Relaxed surfaces of BiSe3MgY3 (Pm-3m)

Miller indices refer to the conventional cell with roughly a = 5.8 Å. A slab's termination, or an adsorbate's site, needn't be the most stable one. Unless it was free, the lattice is the bulk crystal's, which may come from another functional.

A (100) slab (3 Bi, 3 Mg, 9 Se and 9 Y atoms), relaxed in PBEsol with the first 8 atoms held:
24
Lattice="5.8594 0 0 0 5.8594 0 0 0 29.9486" pbc="T T F"
Bi 0 0 13.509
Y 2.93 0 13.509
Y 0 2.93 13.509
Se 2.93 2.93 13.509
Y 0 0 16.439
Se 2.93 0 16.439
Se 0 2.93 16.439
Mg 2.93 2.93 16.439
Bi 0 0 7.106
Y 2.93 0 7.941
Y 0 2.93 7.941
Se 2.93 2.93 7.982
Y 0 0 10.444
Mg 2.93 2.93 10.645
Se 2.93 0 10.686
Se 0 2.93 10.686
Se 2.93 2.93 19.271
Bi 0 0 19.379
Y 2.93 0 19.399
Y 0 2.93 19.399
Mg 2.93 2.93 22.013
Y 0 0 22.257
Se 2.93 0 22.361
Se 0 2.93 22.361
